Relaxed structures: I4/mmm Na4OI2(001) on P42/ncm AuBr(001)

4 cells of Na4OI2(001) on 5 of AuBr(001), with [100] along [120]; the film is strained by +1.7% and +1.7% in the plane and −0.7% along its normal. The learned potential PET-MAD placed the film on the substrate, for up to three pairs of terminations. DFT then relaxed up to 6 Å on each side of the interface, with the rest of the substrate held and the rest of the film rigid, and the same atoms of each slab alone.

The interface (30 Au, 30 Br, 24 I, 48 Na and 12 O atoms), relaxed in r2SCAN+rVV10:
144
Lattice="4.1836 8.3673 0 -8.3673 4.1836 0 0 0 53.76" pbc="T T F"
Br 0.002 2.089 6.835
Br -4.181 6.273 6.835
Br 0.002 6.273 6.835
Br -4.181 10.457 6.835
Br 0.002 10.457 6.835
Au -5.226 3.131 8.83
Au -1.042 3.131 8.83
Au -7.319 5.225 8.828
Au -3.136 5.225 8.828
Au 1.048 5.225 8.828
Au -5.226 7.314 8.83
Au -1.042 7.314 8.83
Au 3.141 7.314 8.83
Au -3.136 9.409 8.828
Au 1.048 9.409 8.828
Br -6.273 4.176 10.814
Br -2.089 4.176 10.814
Br -6.273 8.36 10.814
Br -2.089 8.36 10.814
Br 2.095 8.36 10.814
Br -4.184 2.092 13.117
Br 0 2.092 13.117
Br -4.184 6.276 13.117
Br 0 6.276 13.117
Br -4.184 10.459 13.117
Au -1.046 1.046 15.103
Au -3.138 3.138 15.103
Au 1.046 3.138 15.103
Au -5.23 5.23 15.103
Au -1.046 5.23 15.103
Au -3.138 7.321 15.103
Au 1.046 7.321 15.103
Au -5.23 9.413 15.103
Au -1.046 9.413 15.103
Au -3.138 11.505 15.103
Br -6.276 4.184 17.089
Br -2.092 4.184 17.089
Br 2.092 4.184 17.089
Br -2.092 8.367 17.089
Br 2.092 8.367 17.089
Br -0.048 2.151 19.311
Br 0.046 10.406 19.309
Br -4.191 6.31 19.381
Br 0.008 6.26 19.373
Br -4.173 10.412 19.372
Au -5.223 3.129 21.233
Au -7.335 5.236 21.232
Au -1.078 3.157 21.329
Au -3.137 5.244 21.347
Au 3.137 7.295 21.333
Au 1.08 9.389 21.316
Au 1.031 5.209 21.372
Au -5.247 7.335 21.376
Au -1.019 7.323 21.359
Au -3.109 9.386 21.362
Br -6.284 4.181 23.198
Br -2.134 4.171 23.343
Br 2.127 8.364 23.327
Br 2.089 4.204 23.38
Br -2.068 8.337 23.362
I 0.108 6.257 26.492
I -1.973 2.07 26.599
I -4.079 8.348 26.607
Na 1.15 3.119 26.747
I -6.154 4.159 26.706
Na -0.925 9.388 26.747
Na -3.018 5.217 26.753
Na 3.247 7.293 26.753
Na 0.105 1.028 28.989
Na -4.059 3.113 28.989
O 1.155 3.124 28.98
Na -0.929 4.17 28.974
O -3.016 5.213 28.982
Na 2.197 5.211 28.974
Na -5.113 6.264 28.99
Na -1.971 7.298 28.974
O 3.244 7.297 28.982
Na 1.157 8.339 28.973
O -0.928 9.385 28.98
Na -3.027 10.429 28.99
Na 1.159 3.117 31.227
Na -3.024 5.208 31.227
Na 3.251 7.3 31.227
Na -0.933 9.392 31.227
I -1.978 2.071 31.36
I -6.161 4.163 31.36
I 0.114 6.255 31.36
I -4.069 8.347 31.36
I 1.16 3.118 34.428
I -3.024 5.21 34.428
I 3.252 7.302 34.428
I -0.932 9.393 34.428
Na -1.978 2.071 34.561
Na -6.162 4.163 34.561
Na 0.113 6.255 34.561
Na -4.07 8.347 34.561
Na 0.113 1.025 36.803
O -1.979 2.071 36.803
Na -4.071 3.117 36.803
O -6.162 4.163 36.803
Na -0.932 4.163 36.803
Na 2.205 5.209 36.803
Na -5.116 6.255 36.803
O 0.113 6.255 36.803
Na -1.979 7.3 36.803
O -4.071 8.347 36.803
Na 1.16 8.347 36.803
Na -3.024 10.438 36.803
Na -1.979 2.071 39.045
Na -6.162 4.163 39.045
Na 0.113 6.254 39.045
Na -4.07 8.346 39.045
I 1.16 3.117 39.178
I -3.023 5.209 39.178
I 3.252 7.301 39.178
I -0.932 9.393 39.178
I -1.978 2.072 42.246
I -6.162 4.164 42.246
I 0.114 6.256 42.246
I -4.07 8.348 42.246
Na 1.159 3.117 42.379
Na -3.024 5.209 42.379
Na 3.251 7.301 42.379
Na -0.933 9.393 42.379
Na 0.109 1.028 44.614
Na -4.075 3.12 44.614
O 1.163 3.12 44.613
Na -0.923 4.167 44.618
O -3.021 5.212 44.613
Na 2.201 5.212 44.614
Na -5.106 6.259 44.618
Na -1.983 7.303 44.614
O 3.255 7.304 44.613
Na 1.169 8.351 44.618
O -0.929 9.396 44.613
Na -3.015 10.443 44.618
Na 1.161 3.113 46.836
Na -3.023 5.205 46.836
Na 3.253 7.296 46.836
Na -0.931 9.388 46.836
I -1.981 2.07 47.006
I -6.164 4.161 47.006
I 0.111 6.253 47.006
I -4.073 8.345 47.006

The slab of P42/ncm AuBr(001) alone (30 Au and 30 Br atoms), relaxed in r2SCAN+rVV10:
60
Lattice="4.1836 8.3673 0 -8.3673 4.1836 0 0 0 30.24" pbc="T T F"
Br 0.002 2.089 6.857
Br -4.181 6.273 6.857
Br 0.002 6.273 6.857
Br -4.181 10.457 6.857
Br 0.002 10.457 6.857
Au -7.319 5.225 8.849
Au -3.136 5.225 8.849
Au 1.048 5.225 8.849
Au -3.136 9.409 8.849
Au 1.048 9.409 8.849
Au -5.226 3.131 8.852
Au -1.042 3.131 8.852
Au -5.226 7.314 8.852
Au -1.042 7.314 8.852
Au 3.141 7.314 8.852
Br -6.273 4.176 10.836
Br -2.089 4.176 10.836
Br -6.273 8.36 10.836
Br -2.089 8.36 10.836
Br 2.095 8.36 10.836
Br -4.184 2.092 13.138
Br 0 2.092 13.138
Br -4.184 6.276 13.138
Br 0 6.276 13.138
Br -4.184 10.459 13.138
Au -1.046 1.046 15.124
Au -3.138 3.138 15.124
Au 1.046 3.138 15.124
Au -5.23 5.23 15.124
Au -1.046 5.23 15.124
Au -3.138 7.321 15.124
Au 1.046 7.321 15.124
Au -5.23 9.413 15.124
Au -1.046 9.413 15.124
Au -3.138 11.505 15.124
Br -6.276 4.184 17.11
Br -2.092 4.184 17.11
Br 2.092 4.184 17.11
Br -2.092 8.367 17.11
Br 2.092 8.367 17.11
Br 0.003 2.089 19.403
Br -4.181 6.271 19.403
Br 0.003 6.271 19.403
Br -4.182 10.455 19.403
Br 0.002 10.456 19.403
Au -5.227 3.135 21.387
Au -1.044 3.135 21.387
Au -7.314 5.223 21.387
Au -3.131 5.222 21.387
Au 1.054 5.222 21.387
Au -5.228 7.319 21.387
Au -1.044 7.319 21.386
Au 3.14 7.319 21.387
Au -3.13 9.406 21.386
Au 1.053 9.406 21.387
Br -6.269 4.18 23.383
Br -2.087 4.178 23.383
Br -6.27 8.361 23.383
Br -2.087 8.361 23.382
Br 2.096 8.361 23.383

The strained slab of I4/mmm Na4OI2(001) alone (24 I, 48 Na and 12 O atoms), relaxed in r2SCAN+rVV10:
84
Lattice="4.1836 8.3673 0 -8.3673 4.1836 0 0 0 33.6" pbc="T T F"
I -1.979 2.071 6.597
I -6.163 4.162 6.597
I 0.113 6.254 6.597
I -4.071 8.346 6.597
Na 1.16 3.115 6.769
Na -3.024 5.207 6.769
Na 3.251 7.299 6.769
Na -0.932 9.39 6.769
Na 0.114 1.026 8.99
Na -4.07 3.118 8.99
O 1.16 3.118 8.991
Na -0.932 4.161 8.989
O -3.023 5.21 8.991
Na 2.205 5.21 8.99
Na -5.116 6.253 8.989
Na -1.978 7.302 8.99
O 3.252 7.301 8.991
Na 1.16 8.345 8.989
O -0.931 9.393 8.991
Na -3.024 10.437 8.989
Na 1.159 3.117 11.224
Na -3.024 5.208 11.224
Na 3.251 7.3 11.224
Na -0.932 9.392 11.224
I -1.977 2.071 11.357
I -6.161 4.163 11.357
I 0.114 6.255 11.357
I -4.069 8.347 11.357
I 1.16 3.118 14.425
I -3.024 5.21 14.425
I 3.252 7.301 14.425
I -0.932 9.393 14.425
Na -1.978 2.071 14.558
Na -6.162 4.163 14.558
Na 0.114 6.255 14.558
Na -4.07 8.347 14.558
Na 0.113 1.025 16.799
O -1.978 2.071 16.8
Na -4.071 3.117 16.799
O -6.162 4.163 16.8
Na -0.932 4.163 16.8
Na 2.205 5.208 16.799
Na -5.115 6.255 16.8
O 0.113 6.255 16.8
Na -1.979 7.3 16.799
O -4.07 8.347 16.8
Na 1.16 8.346 16.8
Na -3.024 10.438 16.8
Na -1.978 2.071 19.042
Na -6.162 4.162 19.042
Na 0.113 6.254 19.042
Na -4.07 8.346 19.042
I 1.16 3.117 19.175
I -3.023 5.209 19.175
I 3.252 7.301 19.175
I -0.932 9.392 19.175
I -1.978 2.072 22.242
I -6.161 4.164 22.242
I 0.114 6.256 22.242
I -4.07 8.347 22.242
Na 1.16 3.117 22.376
Na -3.024 5.209 22.376
Na 3.251 7.301 22.376
Na -0.932 9.393 22.376
Na 0.109 1.028 24.611
Na -4.075 3.12 24.611
O 1.163 3.12 24.61
Na -0.923 4.167 24.615
O -3.021 5.212 24.61
Na 2.201 5.211 24.611
Na -5.106 6.259 24.615
Na -1.983 7.303 24.611
O 3.255 7.304 24.61
Na 1.169 8.351 24.615
O -0.929 9.396 24.61
Na -3.014 10.443 24.615
Na 1.161 3.113 26.832
Na -3.022 5.205 26.832
Na 3.253 7.296 26.832
Na -0.931 9.388 26.832
I -1.981 2.07 27.003
I -6.164 4.161 27.003
I 0.111 6.253 27.003
I -4.072 8.345 27.003
